Relaxed structures: P63/mcm Hf5Si3(10-10) on P63mc GaN(11-20)

2 cells of Hf5Si3(10-10) on 3 of GaN(11-20), with [0001] along [1-100]; the film is strained by +1.0% and −0.9% in the plane and +0.2% along its normal. The learned potential PET-MAD placed the film on the substrate, for up to three pairs of terminations. DFT then relaxed up to 6 Å on each side of the interface, with the rest of the substrate held and the rest of the film rigid, and the same atoms of each slab alone.

The strained slab of P63/mcm Hf5Si3(10-10) alone (40 Hf and 24 Si atoms), relaxed in r2SCAN+rVV10:
64
Lattice="0 5.512 0 -15.5482 0 0 0 0 25.6" pbc="T T F"
Hf -9.895 0.002 6.943
Hf -2.122 0.002 6.943
Hf -12.091 2.76 6.943
Hf -4.317 2.76 6.943
Hf -14.881 1.38 7.392
Hf -7.106 1.38 7.391
Hf -14.88 4.137 7.393
Hf -7.106 4.137 7.393
Si -12.49 0.003 7.542
Si -4.716 0.004 7.543
Si -9.496 2.758 7.543
Si -1.722 2.758 7.542
Si -8.604 0.003 9.274
Si -0.83 0.003 9.274
Si -13.383 2.757 9.273
Si -5.609 2.757 9.273
Hf -10.993 1.38 9.573
Hf -3.219 1.38 9.573
Hf -10.994 4.136 9.57
Hf -3.22 4.136 9.57
Hf -13.864 0.003 10.134
Hf -6.09 0.002 10.134
Hf -8.122 2.759 10.133
Hf -0.348 2.758 10.133
Hf -9.053 0.002 11.879
Hf -1.278 0.002 11.879
Hf -12.933 2.756 11.877
Si -10.152 2.765 11.878
Hf -5.159 2.756 11.877
Si -2.378 2.765 11.878
Si -11.835 5.51 11.878
Si -4.061 5.51 11.878
Hf -13.893 0.001 13.601
Hf -6.119 0.001 13.601
Hf -8.093 2.757 13.602
Hf -0.319 2.757 13.602
Hf -10.993 1.381 14.137
Hf -3.219 1.381 14.137
Hf -10.992 4.136 14.138
Hf -3.218 4.136 14.138
Si -8.631 0.004 14.539
Si -0.857 0.004 14.539
Si -13.355 2.759 14.537
Si -5.58 2.759 14.537
Si -12.51 0.001 16.009
Si -4.736 0.001 16.009
Si -9.476 2.757 16.009
Si -1.702 2.757 16.009
Hf -14.881 1.379 16.401
Hf -7.106 1.379 16.401
Hf -14.881 4.135 16.4
Hf -7.107 4.135 16.4
Hf -10.018 0.001 17.004
Hf -2.244 0.001 17.004
Hf -11.97 2.757 17.004
Hf -4.196 2.757 17.004
Hf -13.024 0.005 18.577
Hf -5.25 0.005 18.577
Hf -8.964 2.759 18.581
Hf -1.19 2.759 18.581
Si -14.022 2.759 18.665
Si -6.248 2.759 18.665
Si -7.966 5.511 18.665
Si -0.192 5.511 18.665

The interface (72 Ga, 40 Hf, 72 N and 24 Si atoms), relaxed in r2SCAN+rVV10:
208
Lattice="0 5.512 0 -15.5482 0 0 0 0 44.8" pbc="T T F"
N -12.298 0.934 6.72
N -7.115 0.934 6.72
N -1.933 0.934 6.72
N -14.89 4.575 6.721
N -9.708 4.575 6.721
N -4.525 4.575 6.721
Ga -10.491 0.725 6.949
Ga -5.309 0.725 6.949
Ga -0.126 0.725 6.949
Ga -13.083 4.783 6.947
Ga -7.901 4.783 6.947
Ga -2.718 4.783 6.947
N -14.906 1.835 8.307
N -9.723 1.835 8.307
N -4.54 1.835 8.307
Ga -12.957 1.857 8.269
Ga -7.774 1.857 8.269
Ga -2.591 1.857 8.269
N -12.315 3.675 8.307
Ga -10.367 3.653 8.268
N -7.133 3.675 8.307
Ga -5.184 3.653 8.268
N -1.95 3.675 8.307
Ga -0.002 3.653 8.268
N -12.325 0.927 9.897
Ga -10.371 0.911 9.924
N -7.143 0.927 9.897
Ga -5.188 0.911 9.924
N -1.96 0.927 9.897
Ga -0.005 0.911 9.924
N -14.917 4.583 9.896
Ga -12.962 4.6 9.924
N -9.734 4.583 9.896
Ga -7.779 4.6 9.924
N -4.551 4.583 9.896
Ga -2.597 4.6 9.924
N -14.909 1.837 11.491
Ga -12.957 1.837 11.491
N -9.727 1.837 11.491
Ga -7.774 1.837 11.491
N -4.544 1.837 11.491
Ga -2.592 1.837 11.491
N -12.318 3.675 11.491
Ga -10.366 3.675 11.491
N -7.135 3.675 11.491
Ga -5.183 3.675 11.491
N -1.953 3.675 11.491
Ga 0 3.675 11.491
N -12.318 0.919 13.082
Ga -10.366 0.919 13.082
N -7.135 0.919 13.082
Ga -5.183 0.919 13.082
N -1.953 0.919 13.082
Ga 0 0.919 13.082
N -14.909 4.593 13.082
Ga -12.957 4.593 13.082
N -9.727 4.593 13.082
Ga -7.774 4.593 13.082
N -4.544 4.593 13.082
Ga -2.592 4.593 13.082
N -14.909 1.837 14.674
Ga -12.957 1.837 14.674
N -9.727 1.837 14.674
Ga -7.774 1.837 14.674
N -4.544 1.837 14.674
Ga -2.592 1.837 14.674
N -12.318 3.675 14.674
Ga -10.366 3.675 14.674
N -7.135 3.675 14.674
Ga -5.183 3.675 14.674
N -1.953 3.675 14.674
Ga 0 3.675 14.674
N -12.318 0.919 16.265
Ga -10.366 0.919 16.265
N -7.135 0.919 16.265
Ga -5.183 0.919 16.265
N -1.953 0.919 16.265
Ga 0 0.919 16.265
N -14.909 4.593 16.265
Ga -12.957 4.593 16.265
N -9.727 4.593 16.265
Ga -7.774 4.593 16.265
N -4.544 4.593 16.265
Ga -2.592 4.593 16.265
N -14.909 1.837 17.856
Ga -12.957 1.837 17.856
N -9.727 1.837 17.856
Ga -7.774 1.837 17.856
N -4.544 1.837 17.856
Ga -2.592 1.837 17.856
N -12.318 3.675 17.856
Ga -10.366 3.675 17.856
N -7.135 3.675 17.856
Ga -5.183 3.675 17.856
N -1.953 3.675 17.856
Ga 0 3.675 17.856
Ga -10.376 0.914 19.449
N -7.135 0.9 19.42
Ga -5.186 0.91 19.434
N -1.938 0.924 19.43
N -14.899 4.603 19.429
Ga -7.786 4.582 19.447
N -4.54 4.594 19.43
Ga -2.589 4.608 19.425
Ga -15.532 0.927 19.462
N -12.326 0.923 19.464
Ga -12.948 4.591 19.457
N -9.735 4.585 19.459
N -9.74 1.82 21.045
Ga -7.795 1.813 20.991
N -4.528 1.829 21.012
Ga -2.577 1.867 20.993
N -7.141 3.639 21.029
Ga -15.543 3.694 21.01
Ga -5.192 3.65 20.991
N -1.944 3.697 21.001
Ga -12.954 1.839 21.077
N -14.903 1.86 21.063
N -12.313 3.674 21.053
Ga -10.366 3.662 21.067
N -7.098 0.843 22.509
Ga -10.39 0.894 22.642
Ga -5.166 0.888 22.594
N -1.914 0.946 22.565
Ga -7.781 4.535 22.643
N -14.893 4.641 22.565
N -4.534 4.581 22.558
Ga -2.592 4.644 22.565
N -12.332 0.906 22.68
Ga -15.507 0.979 22.701
Ga -12.945 4.576 22.659
N -9.713 4.586 22.651
Ga -7.727 1.696 24.075
N -9.688 1.85 24.146
Ga -2.579 1.898 24.071
Ga -5.185 3.629 24.086
N -1.978 3.739 24.109
Ga -0.01 3.813 24.143
N -4.516 1.8 24.157
N -12.251 3.634 24.198
N -7.134 3.635 24.248
Ga -12.888 1.727 24.383
N -14.887 1.843 24.354
Ga -10.237 3.745 24.351
Si -9.644 1.325 25.884
Si -12.444 4.248 25.889
Si -1.747 1.266 26.204
Hf -2.063 4.1 26.186
Si -4.679 4.399 26.247
Hf -14.811 0.106 26.27
Hf -4.372 1.56 26.296
Hf -7.136 2.911 26.343
Hf -7.17 0.101 26.361
Hf -14.819 2.79 26.444
Hf -11.972 1.432 27.143
Hf -10.061 4.235 27.141
Hf -9.028 1.483 28.594
Si -6.195 1.46 28.582
Hf -12.937 4.186 28.605
Si -0.257 4.271 28.564
Si -14.109 1.36 28.654
Hf -1.346 1.484 28.705
Si -7.905 4.239 28.655
Hf -5.12 4.198 28.74
Hf -11.991 1.446 30.367
Hf -4.207 1.451 30.39
Hf -10.011 4.213 30.372
Hf -2.25 4.221 30.39
Hf -14.904 0.072 30.921
Hf -7.103 0.082 30.909
Hf -14.901 2.832 30.874
Hf -7.103 2.834 30.897
Si -9.483 1.454 31.315
Si -1.709 1.454 31.315
Si -12.519 4.215 31.316
Si -4.745 4.215 31.316
Si -13.37 1.452 32.804
Si -5.596 1.452 32.804
Si -8.632 4.213 32.805
Si -0.858 4.213 32.805
Hf -11.002 0.076 33.198
Hf -3.227 0.076 33.198
Hf -11.001 2.832 33.196
Hf -3.227 2.832 33.196
Hf -8.097 1.454 33.734
Hf -0.323 1.454 33.734
Hf -13.905 4.209 33.734
Hf -6.131 4.209 33.734
Hf -12.962 1.453 35.431
Hf -5.188 1.453 35.431
Hf -9.045 4.212 35.432
Hf -1.271 4.212 35.432
Si -10.133 1.456 35.476
Si -2.359 1.456 35.476
Si -11.87 4.21 35.477
Si -4.096 4.21 35.477
Hf -8.117 1.458 37.268
Hf -0.343 1.458 37.268
Hf -13.886 4.212 37.269
Hf -6.112 4.212 37.269
Hf -11.005 0.078 37.723
Hf -3.231 0.078 37.723
Hf -11.002 2.832 37.724
Hf -3.228 2.832 37.724
Si -13.35 1.459 38.105
Si -5.576 1.459 38.105
Si -8.654 4.216 38.106
Si -0.88 4.216 38.106

The strained slab of P63/mcm Hf5Si3(10-10) alone (40 Hf and 24 Si atoms), relaxed in r2SCAN+rVV10:
64
Lattice="0 5.512 0 -15.5482 0 0 0 0 25.6" pbc="T T F"
Si -9.442 1.434 6.726
Si -1.668 1.434 6.726
Si -12.52 4.19 6.727
Si -4.746 4.19 6.727
Hf -14.868 0.056 7.163
Hf -7.094 0.056 7.163
Hf -14.868 2.812 7.162
Hf -7.094 2.812 7.162
Hf -11.969 1.434 7.608
Hf -4.194 1.434 7.608
Hf -9.993 4.19 7.608
Hf -2.219 4.19 7.608
Si -13.996 1.435 9.383
Hf -9.048 1.434 9.409
Si -6.221 1.435 9.383
Hf -1.274 1.434 9.409
Hf -12.913 4.191 9.41
Si -7.966 4.189 9.383
Hf -5.139 4.191 9.41
Si -0.192 4.189 9.383
Hf -11.962 1.435 11.123
Hf -4.187 1.435 11.123
Hf -9.999 4.189 11.123
Hf -2.225 4.189 11.123
Hf -14.868 0.056 11.646
Hf -7.094 0.056 11.646
Hf -14.867 2.812 11.648
Hf -7.093 2.812 11.648
Si -9.462 1.433 12.056
Si -1.688 1.433 12.056
Si -12.498 4.194 12.057
Si -4.724 4.194 12.057
Si -13.349 1.431 13.546
Si -5.575 1.431 13.546
Si -8.612 4.192 13.547
Si -0.838 4.192 13.547
Hf -10.981 0.055 13.94
Hf -3.207 0.055 13.94
Hf -10.98 2.81 13.938
Hf -3.206 2.81 13.938
Hf -8.076 1.433 14.476
Hf -0.302 1.433 14.476
Hf -13.884 4.188 14.476
Hf -6.11 4.188 14.476
Hf -12.941 1.432 16.172
Si -10.112 1.435 16.218
Hf -5.167 1.432 16.172
Si -2.338 1.435 16.218
Si -11.85 4.189 16.218
Hf -9.024 4.191 16.174
Si -4.076 4.189 16.218
Hf -1.25 4.191 16.174
Hf -8.096 1.437 18.01
Hf -0.322 1.437 18.01
Hf -13.866 4.191 18.011
Hf -6.092 4.191 18.011
Hf -10.984 0.057 18.465
Hf -3.21 0.057 18.465
Hf -10.981 2.811 18.466
Hf -3.207 2.811 18.466
Si -13.33 1.438 18.847
Si -5.556 1.438 18.847
Si -8.634 4.195 18.848
Si -0.86 4.195 18.848

The interface (72 Ga, 40 Hf, 72 N and 24 Si atoms), relaxed in r2SCAN+rVV10:
208
Lattice="0 5.512 0 -15.5482 0 0 0 0 44.8" pbc="T T F"
N -12.298 0.934 6.821
N -7.115 0.934 6.821
N -1.933 0.934 6.821
N -14.89 4.575 6.822
N -9.708 4.575 6.822
N -4.525 4.575 6.822
Ga -10.491 0.725 7.049
Ga -5.309 0.725 7.049
Ga -0.126 0.725 7.049
Ga -13.083 4.783 7.047
Ga -7.901 4.783 7.047
Ga -2.718 4.783 7.047
N -14.906 1.835 8.408
N -9.723 1.835 8.408
N -4.54 1.835 8.408
Ga -12.957 1.857 8.37
Ga -7.774 1.857 8.37
Ga -2.591 1.857 8.37
N -12.315 3.675 8.408
Ga -10.367 3.653 8.369
N -7.133 3.675 8.408
Ga -5.184 3.653 8.369
N -1.95 3.675 8.408
Ga -0.002 3.653 8.369
N -12.325 0.927 9.997
Ga -10.371 0.911 10.025
N -7.143 0.927 9.997
Ga -5.188 0.911 10.025
N -1.96 0.927 9.997
Ga -0.005 0.911 10.025
N -14.917 4.583 9.997
Ga -12.962 4.6 10.025
N -9.734 4.583 9.997
Ga -7.779 4.6 10.025
N -4.551 4.583 9.997
Ga -2.597 4.6 10.025
N -14.909 1.837 11.592
Ga -12.957 1.837 11.592
N -9.727 1.837 11.592
Ga -7.774 1.837 11.592
N -4.544 1.837 11.592
Ga -2.592 1.837 11.592
N -12.318 3.675 11.592
Ga -10.366 3.675 11.592
N -7.135 3.675 11.592
Ga -5.183 3.675 11.592
N -1.953 3.675 11.592
Ga 0 3.675 11.592
N -12.318 0.919 13.183
Ga -10.366 0.919 13.183
N -7.135 0.919 13.183
Ga -5.183 0.919 13.183
N -1.953 0.919 13.183
Ga 0 0.919 13.183
N -14.909 4.593 13.183
Ga -12.957 4.593 13.183
N -9.727 4.593 13.183
Ga -7.774 4.593 13.183
N -4.544 4.593 13.183
Ga -2.592 4.593 13.183
N -14.909 1.837 14.774
Ga -12.957 1.837 14.774
N -9.727 1.837 14.774
Ga -7.774 1.837 14.774
N -4.544 1.837 14.774
Ga -2.592 1.837 14.774
N -12.318 3.675 14.774
Ga -10.366 3.675 14.774
N -7.135 3.675 14.774
Ga -5.183 3.675 14.774
N -1.953 3.675 14.774
Ga 0 3.675 14.774
N -12.318 0.919 16.366
Ga -10.366 0.919 16.366
N -7.135 0.919 16.366
Ga -5.183 0.919 16.366
N -1.953 0.919 16.366
Ga 0 0.919 16.366
N -14.909 4.593 16.366
Ga -12.957 4.593 16.366
N -9.727 4.593 16.366
Ga -7.774 4.593 16.366
N -4.544 4.593 16.366
Ga -2.592 4.593 16.366
N -14.909 1.837 17.957
Ga -12.957 1.837 17.957
N -9.727 1.837 17.957
Ga -7.774 1.837 17.957
N -4.544 1.837 17.957
Ga -2.592 1.837 17.957
N -12.318 3.675 17.957
Ga -10.366 3.675 17.957
N -7.135 3.675 17.957
Ga -5.183 3.675 17.957
N -1.953 3.675 17.957
Ga 0 3.675 17.957
N -12.315 0.913 19.504
Ga -10.362 0.912 19.529
Ga -5.174 0.916 19.549
Ga -12.976 4.603 19.529
N -9.717 4.599 19.516
Ga -7.765 4.596 19.543
N -4.534 4.591 19.544
N -7.126 0.92 19.556
N -1.961 0.924 19.559
Ga -0.014 0.919 19.56
N -14.927 4.587 19.573
Ga -2.583 4.591 19.56
Ga -12.988 1.863 21.042
N -4.545 1.826 21.148
N -9.703 1.854 21.09
N -12.332 3.681 21.108
Ga -10.386 3.661 21.07
N -7.108 3.674 21.121
Ga -5.161 3.671 21.135
N -14.929 1.821 21.163
Ga -7.764 1.848 21.154
Ga -2.585 1.838 21.163
N -1.958 3.687 21.169
Ga -0.004 3.668 21.196
N -12.239 0.922 22.517
Ga -10.318 0.896 22.638
N -9.726 4.587 22.598
Ga -5.263 0.916 22.726
Ga -7.804 4.578 22.685
N -4.542 4.609 22.732
Ga -12.937 4.657 22.682
Ga -15.499 0.91 22.824
N -7.219 0.916 22.785
N -1.929 0.932 22.775
N -14.866 4.574 22.802
Ga -2.563 4.606 22.79
Ga -12.642 1.909 24.056
N -14.616 1.777 24.306
N -4.702 1.861 24.28
Ga -2.7 1.874 24.282
N -7.273 3.671 24.304
Ga -5.314 3.716 24.27
N -1.8 3.654 24.305
N -12.213 3.811 24.262
Ga -10.266 3.786 24.283
N -9.908 1.749 24.363
Ga -15.275 3.599 24.476
Ga -7.898 1.639 24.559
Si -10.882 1.239 25.869
Si -12.439 4.181 26.033
Hf -8.321 4.163 26.021
Hf -13.845 1.282 26.234
Hf -5.441 1.368 26.27
Hf -1.759 4.082 26.323
Si -2.631 1.22 26.523
Si -4.469 4.231 26.452
Hf -8.409 1.374 27.813
Hf -14.368 4.058 27.863
Hf -0.682 1.331 28.167
Hf -11.383 2.713 28.239
Hf -6.426 4.106 28.156
Hf -11.317 5.479 28.241
Hf -3.597 2.724 28.562
Hf -3.607 5.485 28.641
Si -9.013 4.089 28.775
Si -13.675 1.316 28.917
Si -5.978 1.361 28.949
Si -1.221 4.086 28.991
Si -9.874 1.35 30.313
Si -12.848 4.105 30.297
Si -2.067 1.358 30.475
Si -5.102 4.084 30.49
Hf -15.209 2.716 30.822
Hf -7.511 2.73 30.799
Hf -15.22 5.477 30.829
Hf -7.51 5.478 30.8
Hf -12.346 1.344 31.344
Hf -4.572 1.344 31.344
Hf -10.372 4.1 31.347
Hf -2.598 4.1 31.347
Hf -9.411 1.343 33.07
Hf -1.637 1.343 33.07
Si -14.404 1.352 33.071
Si -6.63 1.352 33.071
Hf -13.305 4.101 33.071
Si -8.313 4.096 33.07
Hf -5.531 4.101 33.071
Si -0.539 4.096 33.07
Hf -12.365 1.343 34.79
Hf -4.591 1.343 34.79
Hf -10.356 4.102 34.787
Hf -2.582 4.102 34.787
Hf -15.247 2.723 35.376
Hf -7.473 2.723 35.376
Hf -15.248 5.479 35.376
Hf -7.474 5.479 35.376
Si -9.869 1.349 35.671
Si -2.095 1.349 35.671
Si -12.851 4.102 35.673
Si -5.077 4.102 35.673
Si -13.742 1.345 37.367
Si -5.968 1.345 37.367
Si -8.974 4.103 37.366
Si -1.2 4.103 37.366
Hf -11.358 2.723 37.571
Hf -3.583 2.723 37.571
Hf -11.359 5.479 37.569
Hf -3.585 5.479 37.569
Hf -8.574 1.35 38.01
Hf -0.8 1.35 38.01
Hf -14.143 4.101 38.013
Hf -6.369 4.101 38.013

The strained slab of P63/mcm Hf5Si3(10-10) alone (40 Hf and 24 Si atoms), relaxed in r2SCAN+rVV10:
64
Lattice="0 5.512 0 -15.5482 0 0 0 0 25.6" pbc="T T F"
Si -10.54 1.361 6.91
Si -2.766 1.36 6.91
Si -12.196 4.115 6.91
Si -4.423 4.116 6.91
Hf -13.257 1.359 7.009
Hf -5.483 1.36 7.009
Hf -9.479 4.117 7.009
Hf -1.706 4.116 7.009
Hf -8.465 1.36 8.591
Hf -0.691 1.36 8.591
Hf -14.272 4.115 8.591
Hf -6.498 4.115 8.591
Hf -11.369 2.738 9.185
Hf -3.595 2.738 9.185
Hf -11.368 5.494 9.185
Hf -3.594 5.494 9.185
Si -13.745 1.359 9.579
Si -5.971 1.359 9.579
Si -8.992 4.116 9.58
Si -1.218 4.116 9.58
Si -9.848 1.359 11.061
Si -2.074 1.36 11.06
Si -12.888 4.117 11.061
Si -5.114 4.116 11.061
Hf -15.255 2.738 11.453
Hf -7.481 2.738 11.453
Hf -15.255 5.494 11.456
Hf -7.481 5.494 11.456
Hf -12.355 1.359 11.996
Hf -4.581 1.359 11.996
Hf -10.382 4.116 11.999
Hf -2.608 4.116 11.999
Si -14.414 1.368 13.723
Hf -9.421 1.358 13.723
Si -6.639 1.368 13.723
Hf -1.647 1.358 13.723
Hf -13.314 4.116 13.724
Si -8.322 4.112 13.723
Hf -5.54 4.116 13.724
Si -0.548 4.112 13.723
Hf -12.374 1.359 15.442
Hf -4.6 1.359 15.442
Hf -10.366 4.117 15.44
Hf -2.591 4.117 15.44
Hf -15.256 2.738 16.029
Hf -7.482 2.738 16.029
Hf -15.257 5.495 16.029
Hf -7.483 5.495 16.029
Si -9.878 1.365 16.324
Si -2.104 1.365 16.324
Si -12.86 4.118 16.325
Si -5.086 4.118 16.325
Si -13.752 1.361 18.019
Si -5.978 1.361 18.019
Si -8.983 4.119 18.018
Si -1.209 4.119 18.018
Hf -11.367 2.739 18.223
Hf -3.593 2.739 18.223
Hf -11.368 5.494 18.221
Hf -3.594 5.494 18.221
Hf -8.584 1.365 18.663
Hf -0.809 1.365 18.663
Hf -14.153 4.117 18.666
Hf -6.379 4.117 18.666
